Monoclinic PbNbP2O8 from first principles

PbNbP2O8 was built from BaNbP2O8 (C2/m; itself a constructed crystal) by replacing Ba by Pb.

Structure relaxed by r2SCAN in our DFT code. Relaxed separately: the hybrid HSE06 (our DFT code) and PBEsol (our DFT code).

Computing times, on virtual CPUs of a shared AMD EPYC server
Method | k-points | One run
r2SCAN (our DFT code) | 8×8×5 | 1.9 min on 1 CPU
PBEsol (our DFT code) | 8×8×5 | 67 s on 1 CPU
r2SCAN (our DFT code, second run) | 8×8×5 | 70 s on 1 CPU
TM (VASP) | 8×8×5 | not given
HISS (our DFT code) | 8×8×5 | 91 s on 8 CPUs
HSE06 (our DFT code) | 8×8×5 | 91 s on 8 CPUs
One run is the wall time to compute the 12-atom cell from scratch, at fixed geometry with those k-points, plus any analysis of its bands, orbitals and charges, which differs between methods.

The formation energy's elemental references include orthorhombic P. HSE06 tends to make a metal's bands too wide and its moments too large, so a GGA is often nearer to measurement. The density of states is a broadened average over interpolated bands, and can be 20% or more from the value at the Fermi level itself. A review of the runs doubts the band gap and density of states from PBEsol (our DFT code), r2SCAN (our DFT code), r2SCAN (our DFT code, second run), TM (VASP), HISS (our DFT code) and HSE06 (our DFT code), as a missing or small moment may come from starting with too little spin, or none.

The crystal is monoclinic (C2/m). Its primitive cell in POSCAR format:
PbNbP2O8
1.0
4.144 -2.6359 0.0139
4.144 2.6359 0.0139
-0.5175 0 7.6102
O P Nb Pb
8 2 1 1
Direct
0.2297 0.2297 0.5744
0.7703 0.7703 0.4256
0.3003 0.3003 0.9071
0.6997 0.6997 0.0929
0.7753 0.2924 0.2991
0.2247 0.7076 0.7009
0.7076 0.2247 0.7009
0.2924 0.7753 0.2991
0.3633 0.3633 0.7266
0.6367 0.6367 0.2734
0 0 0.5
0 0 0

Property | Method and value
Formation energy (eV/atom) | r2SCAN gives −2.347, HSE06 gives −2.237, PBEsol gives −2.215
Volume per atom (Å³) | r2SCAN gives 13.86, HSE06 gives 14.03, PBEsol gives 13.77
Bulk modulus (GPa) | PBEsol gives 69
Density of states within 0.4 eV of E_F (states/eV per atom) | r2SCAN gives 0.35, HSE06 gives 0.17, PBEsol gives 0.47

It has no band gap in r2SCAN, and the states at the Fermi level are mainly Nb d. It has none in HISS or HSE06 either. The machine-learned potential SevenNet-0 disagrees on the bulk modulus, giving 41 GPa. PBEsol+DMFT in the program w2dynamics has no result, as its self-consistent loop didn't settle.

At 0 K, r2SCAN finds no imaginary vibration at the zone centre, though PBEsol finds a vibration that is very soft or unstable.